Relaxed structures from a DFT study of these cases, among others:
- the reaction Zr(OCH3)3* + F* + CH3OH(g) → Zr(OCH3)4* + HF(g) at a top Zr atom (originally bonded to 6 F) on β-ZrF4(100)
- the reaction Zr(OCH3)4* → Zr vacancy + Zr(OCH3)4(g) at a top Zr atom (originally bonded to 6 F) on β-ZrF4(100)
- the reaction Zr* + 4 F* → Zr vacancy + ZrF4(g) at a top Zr atom (originally bonded to 6 F) on β-ZrF4(100)
- the reaction Zr* + 4 F* + 4 CH3OH(g) → Zr vacancy + Zr(OCH3)4(g) + 4 HF(g) at a top Zr atom (originally bonded to 6 F) on β-ZrF4(100)
- the etch reaction ZrF4(s) + 4 CH3OH(g) → Zr(OCH3)4(g) + 4 HF(g) of bulk ZrF4 (C2/c)
- the reaction Zr(OCH3)3* + F* + Si(CH3)3(OCH3)(g) → Zr(OCH3)4* + SiF(CH3)3(g) at a top Zr atom (originally bonded to 6 F) on β-ZrF4(100)
- the reaction Zr* + 4 F* + 4 Si(CH3)3(OCH3)(g) → Zr vacancy + Zr(OCH3)4(g) + 4 SiF(CH3)3(g) at a top Zr atom (originally bonded to 6 F) on β-ZrF4(100)
- a top Zr atom (originally bonded to 6 F) carrying 3 OCH3 (the surface has 3 F fewer) on β-ZrF4(100)

They can include metastable forms and reference structures, such as a clean host or a free molecule. Learned potentials proposed many of the starting structures, and made any amorphous part.

A slab (4 C, 124 F, 12 H, 4 O and 32 Zr atoms), relaxed in r2SCAN+rVV10 with the first 54 atoms held:
176
Lattice="12.5928 0 0 3.1541 12.1914 0 0 0 32.5" pbc="T T F"
F 8.293 0.229 6.013
F 3.203 1.425 6
F 3.574 6.325 6.014
F 11.076 7.521 6
F 10.513 4.226 6.604
F 6.764 6.041 6.618
F 5.794 10.322 6.604
F 14.638 12.137 6.618
F 1.495 4.386 6.896
F 9.369 10.482 6.896
F 5.878 0.895 7.079
F 13.751 6.991 7.079
F 4.005 3.724 7.285
F 11.879 9.819 7.285
Zr 4.113 1.719 7.613
Zr 2.83 5.574 7.57
Zr 11.987 7.815 7.613
Zr 10.704 11.67 7.57
F 10.845 2.102 8.087
F 6.126 8.197 8.088
F 8.74 5.354 8.188
F 4.021 11.45 8.188
F 11.486 5.972 8.32
F 6.767 12.068 8.32
F 4.787 5.819 8.4
F 12.66 11.915 8.4
Zr 11.532 0.152 8.48
Zr 10.416 4.125 8.471
Zr 6.812 6.248 8.48
Zr 5.697 10.221 8.471
F 7.436 0.999 9.049
F 2.662 2.151 9
F 2.717 7.094 9.049
F 10.536 8.247 9.001
F 0.376 1.393 9.327
F 5.309 2.244 9.284
F 8.855 3.015 9.265
F 12.305 3.808 9.312
F 6.688 4.335 9.289
F 8.249 7.488 9.327
F 13.182 8.34 9.285
F 4.135 9.111 9.265
F 7.586 9.904 9.312
F 14.561 10.431 9.289
F 2.225 4.56 9.396
F 10.1 10.656 9.396
F 10.72 0.757 10.428
Zr 7.088 2.545 10.386
Zr 1.327 2.974 10.4
F 10.132 5.055 10.414
F 6.001 6.853 10.428
Zr 2.369 8.641 10.386
Zr 9.201 9.069 10.4
F 5.413 11.15 10.414
F 9.709 7.29 11.448
F 6.212 0.964 11.462
F 1.827 1.194 11.457
F 8.641 1.642 11.493
F 3.105 3.333 11.471
F 5.619 3.477 11.546
F 8.026 4.052 11.472
F 14.101 7.058 11.471
F 3.923 7.743 11.487
F 10.975 9.44 11.472
F 13.492 9.587 11.53
F 3.304 10.155 11.464
F 8.676 10.745 11.54
F 12.279 2.457 11.56
F 13.399 4.633 11.56
F 7.564 8.554 11.556
Zr 9.386 5.392 12.341
Zr 4.663 11.483 12.345
F 12.212 0.101 12.385
Zr 10.606 1.467 12.37
F 10.292 3.488 12.377
F 7.496 6.193 12.376
Zr 5.884 7.561 12.369
F 5.573 9.582 12.369
F 5.095 5.683 12.754
F 11.394 5.687 12.76
F 6.669 11.788 12.771
F 12.97 11.786 12.759
F 2.697 5.181 13.104
F 12.503 7.886 13.145
Zr 12.182 9.907 13.146
F 10.571 11.277 13.122
F 4.613 1.79 13.182
Zr 4.292 3.812 13.155
Zr 13.401 5.985 13.184
Zr 8.683 12.079 13.169
F 1.493 0.637 13.985
F 6.891 1.235 14.03
F 9.291 1.804 13.989
F 2.621 2.832 13.988
F 6.244 3.652 14.041
F 8.671 4.331 14.048
F 9.388 6.74 13.96
F 4.558 7.884 13.978
F 10.529 8.919 13.98
F 14.136 9.715 14.027
F 8.366 10.158 14.023
F 3.948 10.42 14.031
F 11.804 1.905 14.081
F 13.078 4.085 14.093
F 2.167 7.29 14.095
F 7.083 8.004 14.051
F 4.813 0.177 15.119
Zr 0.976 2.288 15.147
Zr 7.812 2.752 15.126
F 4.154 4.572 15.087
F 12.636 6.326 15.108
Zr 8.863 8.407 15.112
F 12.068 10.659 15.073
Zr 3.11 8.847 15.153
F 7.992 6.803 16.138
F 8.205 0.981 16.241
F 2.634 1.475 16.191
F 6.033 2.259 16.222
F 9.585 3.086 16.233
F 1.925 3.87 16.235
F 10.469 7.596 16.221
F 4.934 9.203 16.154
F 9.821 10.023 16.158
F 12.749 0.754 16.274
F 3.523 7.087 16.3
F 13.916 8.37 16.253
F 12.221 3.127 16.547
F 7.437 4.283 16.466
F 7.536 9.229 16.464
F 2.78 10.382 16.464
Zr 4.502 1.136 17.037
Zr 3.37 5.132 17.036
Zr 12.362 7.256 17.039
Zr 11.267 11.238 17.003
F 5.388 5.542 17.15
F 13.264 11.699 17.096
F 11.303 5.441 17.189
F 6.53 11.521 17.206
F 14.046 6.029 17.318
F 9.337 12.128 17.349
F 4.066 3.171 17.425
F 11.934 9.294 17.426
Zr 10.778 3.571 17.926
Zr 7.36 5.814 17.948
Zr 6.07 9.647 17.9
Zr 15.228 11.837 18.08
F 6.186 7.634 18.23
F 8.994 4.423 18.429
O 10.918 1.606 18.485
O 4.253 10.134 18.634
H 1.46 2.618 18.707
F 8.678 7.002 18.662
F 4.419 1.065 18.92
F 3.379 5.28 18.915
F 12.348 7.217 18.924
F 11.288 11.425 18.894
O 0.873 0.653 18.953
F 7.208 9.976 19.382
C 1.351 1.857 19.492
F 11.669 4.118 19.513
F 6.618 5.072 19.525
O 14.308 11.014 19.529
H 9.418 0.814 19.688
C 10.175 1.594 19.721
H 2.331 1.697 19.945
H 9.65 2.554 19.877
C 4.186 9.678 19.999
H 3.312 9.04 20.119
H 0.666 2.252 20.246
H 13.136 9.47 20.211
H 5.076 9.089 20.26
H 10.851 1.456 20.565
C 13.577 10.407 20.561
H 4.135 10.535 20.671
H 12.767 11.062 20.887
H 14.231 10.203 21.414

A molecule (4 C, 12 H, 4 O and 1 Zr atoms), relaxed in r2SCAN+rVV10:
21
pbc="F F F"
Zr 0.004 0 0.002
O 1.31 1.368 -0.401
C 2.239 2.362 -0.701
H 2.522 2.32 -1.758
H 1.824 3.354 -0.497
H 3.144 2.238 -0.098
O -0.207 -1.161 -1.531
C -0.348 -2.002 -2.632
H 0.399 -1.765 -3.397
H -0.217 -3.048 -2.338
H -1.342 -1.892 -3.077
O -1.691 0.829 0.42
C -2.918 1.42 0.712
H -3.679 1.111 -0.012
H -3.259 1.13 1.711
H -2.839 2.512 0.681
O 0.604 -1.038 1.519
C 1.026 -1.78 2.62
H 2.005 -1.435 2.967
H 0.315 -1.683 3.447
H 1.108 -2.841 2.362
